Relaxed surfaces of Mg6Sb7La3O28 (P-1)

Miller indices refer to the conventional cell with roughly a = 7.3 Å, b = 7.3 Å, c = 14.6 Å, alpha = 60.0°, beta = 60.0°, gamma = 60.0°. A slab's termination, or an adsorbate's site, needn't be the most stable one. Unless it was free, the lattice is the bulk crystal's, which may come from another functional.

A (001) slab (3 La, 6 Mg, 28 O and 7 Sb atoms), relaxed in r2SCAN with the first 19 atoms held:
44
Lattice="7.2393 0 0 3.5711 6.3212 0 0 0 27.5642" pbc="T T F"
O 3.2 0.214 11.704
O 1.555 2.633 11.71
O 0.305 0.076 11.797
O 5.476 3.272 12.193
Mg 3.728 4.426 12.573
La 5.381 0.889 12.726
Sb 1.725 0.964 12.729
Mg 7.384 3.883 12.888
O 8.984 5.016 13.61
O 3.17 1.787 13.805
O 7.556 1.887 13.819
O 5.255 5.63 13.827
O 5.362 1.371 15.276
O 3.881 3.912 15.332
O 6.813 3.918 15.282
Sb 3.546 2.021 15.724
Sb 7.166 2.021 15.724
Sb 5.332 5.181 15.724
Mg 8.951 5.181 15.724
O 8.364 4.888 8.516
O 3.219 1.883 9.318
O 7.53 2.063 9.262
O 5.484 5.587 9.253
Sb 7.267 6.148 9.73
Mg 0.083 0.051 9.788
La 5.377 3.183 9.785
Sb 8.905 3.314 9.789
O 5.386 0.692 10.252
O 3.232 4.337 10.375
O 7.522 4.429 10.795
O 0.295 0.136 16.148
O 3.223 0.088 16.25
O 1.723 2.639 16.289
O 4.013 2.209 17.646
O 5.174 4.803 17.64
O 6.729 2.065 17.732
O 9.049 5.375 17.866
Mg 3.628 6.313 18.166
Mg 6.987 5.985 18.381
Sb 5.414 3.21 18.721
O 1.753 0.775 18.948
La 1.865 2.986 18.919
O 6.943 4.096 19.465
O 4.068 3.296 20.01

A (001) slab (3 La, 6 Mg, 28 O and 7 Sb atoms), relaxed in r2SCAN with the first 19 atoms held:
44
Lattice="7.2393 0 0 3.5711 6.3212 0 0 0 26.2354" pbc="T T F"
O 5.476 3.272 10.864
Mg 3.728 4.426 11.244
La 5.381 0.889 11.397
Sb 1.725 0.964 11.4
Mg 7.384 3.883 11.559
O 8.984 5.016 12.281
O 3.17 1.787 12.476
O 7.556 1.887 12.49
O 5.255 5.63 12.498
O 5.362 1.371 13.947
O 3.881 3.912 14.003
O 6.813 3.918 13.953
Sb 3.546 2.021 14.395
Sb 7.166 2.021 14.395
Sb 5.332 5.181 14.395
Mg 8.951 5.181 14.395
O 0.279 0.123 14.837
O 3.212 0.129 14.788
O 1.73 2.671 14.843
O 3.177 2.05 7.803
O 7.569 2.061 7.901
O 5.355 5.636 7.876
Sb 3.573 0.074 8.245
Mg 7.274 0.089 8.487
La 5.414 3.268 8.502
Sb 8.987 3.148 8.585
O 5.392 0.784 8.772
O 3.176 4.404 8.937
O 7.594 4.499 8.929
O 3.172 0.387 10.198
O 0.308 0.09 10.446
O 1.59 2.707 10.457
O 6.778 2.2 16.262
O 3.942 2.254 16.267
O 5.434 4.707 16.253
O 8.896 5.297 16.44
Mg 6.92 0.193 17.169
Mg 6.931 5.881 17.199
La 1.788 3.058 17.543
Sb 5.363 3.07 17.531
O 1.664 0.739 17.569
O 5.516 1.272 18.263
O 6.896 4.035 18.253
O 3.828 3.849 18.375

A (10-1) slab (9 La, 18 Mg, 84 O and 21 Sb atoms), relaxed in r2SCAN with the first 55 atoms held:
132
Lattice="7.2393 0 0 3.424 15.7935 0 0 0 29.8654" pbc="T T F"
O 3.053 13.25 12.118
O 3.985 0.15 12.243
Sb 8.817 14.515 12.225
O 6.838 0.074 12.309
O 5.347 5.453 12.269
O 7.397 13.23 12.283
La 5.234 14.464 12.279
Mg 3.364 6.623 12.505
O 1.837 4.886 12.59
O 3.893 10.792 12.73
O 6.739 10.789 12.932
O 5.398 2.44 13.195
Sb 3.595 1.675 13.392
Sb 7.214 1.675 13.392
Sb 5.307 9.572 13.392
La 8.926 9.572 13.392
O 1.791 0.911 13.589
O 3.874 8.356 13.852
O 6.721 8.352 14.055
O 8.776 14.258 14.194
Mg 7.249 12.521 14.279
O 3.204 3.2 14.541
O 7.59 3.277 14.475
La 5.38 4.681 14.506
O 3.216 5.915 14.501
O 5.266 13.691 14.515
Sb 1.796 4.629 14.559
O 7.561 5.895 14.666
O 8.997 11.478 14.901
Mg 3.666 12.403 14.896
O 6.88 0.731 15.077
O 3.947 0.764 15.114
O 5.076 10.694 15.066
O 8.887 8.301 15.585
Mg 3.521 7.498 15.777
Sb 7.141 7.498 15.777
Mg 5.233 15.395 15.777
Sb 8.853 15.395 15.777
O 5.394 6.696 15.969
O 3.095 14.233 16.44
O 1.967 4.303 16.488
O 7.402 14.266 16.478
Mg 3.376 2.594 16.659
O 5.284 3.519 16.654
O 6.721 9.102 16.888
O 1.776 1.305 17.039
La 8.902 10.316 17.049
Sb 5.246 10.368 16.995
O 3.838 11.796 17.013
O 3.826 9.082 17.053
O 6.691 11.72 17.079
Mg 7.032 2.475 17.275
O 5.505 0.739 17.361
O 7.561 6.645 17.5
O 3.168 6.641 17.702
O 10.107 14.628 7.646
O 4.646 7.783 8.211
O 2.02 6.613 8.42
O 7.187 15.307 8.367
Sb 7.174 5.645 8.54
La 5.061 13.937 8.621
Sb 8.672 14.041 8.719
O 5.227 5.003 8.798
Sb 3.753 6.19 9.05
O 7.325 12.742 9.067
O 2.913 12.66 9.321
O 1.891 2.418 9.482
O 6.735 9.924 9.561
Mg 3.5 1.12 9.654
O 6.801 7.207 9.749
La 8.843 8.756 9.83
Sb 5.319 8.684 9.859
O 3.853 9.993 9.887
O 5.309 2.042 9.965
O 4.899 15.553 10.15
Mg 7.022 0.978 10.265
O 3.241 4.78 10.304
O 7.516 4.762 10.265
O 9.026 15.029 10.344
O 3.855 7.366 10.578
O 5.181 12.47 10.702
Sb 1.767 3.66 10.949
Mg 5.093 3.824 10.898
Mg 7.04 11.629 10.879
Sb 3.424 11.661 10.937
O 8.917 10.813 11.151
O 7.596 2.48 11.676
O 5.77 8.525 11.749
O 3.279 2.674 11.763
Mg 6.927 6.736 11.909
O 8.74 7.723 11.864
O 5.255 14.125 17.86
Sb 3.462 13.333 18.136
Sb 7.045 13.337 18.121
Sb 1.737 5.463 18.163
La 5.367 5.469 18.191
O 8.865 12.591 18.304
O 7.549 4.254 18.671
O 3.175 4.208 18.779
Mg 3.592 8.299 18.995
O 5.212 10.04 18.954
O 7.442 14.939 19.195
O 10.362 14.9 19.231
O 6.896 1.802 19.335
La 1.821 0.523 19.381
Sb 5.494 0.491 19.379
O 9.294 9.59 19.432
O 4.002 1.754 19.523
O 3.873 12.412 19.802
O 1.676 6.555 19.877
O 4.988 7.113 19.862
O 6.581 12.632 19.9
Mg 7.799 8.692 20.368
Sb 3.501 3.406 20.498
Mg 7.269 3.435 20.516
Sb 5.434 11.149 20.511
O 5.313 4.052 20.569
Mg 9.506 11.248 20.722
O 1.845 2.521 20.787
O 7.028 10.324 21.117
Mg 3.291 14.186 21.221
Mg 7.365 14.167 21.179
O 5.292 14.741 21.204
O 8.924 15.694 21.217
O 8.969 13.003 21.512
O 4.052 10.72 21.69
O 3.125 4.798 21.779
Sb 1.597 6.187 21.806
O 7.476 4.857 21.945
La 5.221 6.358 21.895
O 7.416 7.52 21.899
O 3.015 7.182 22.556
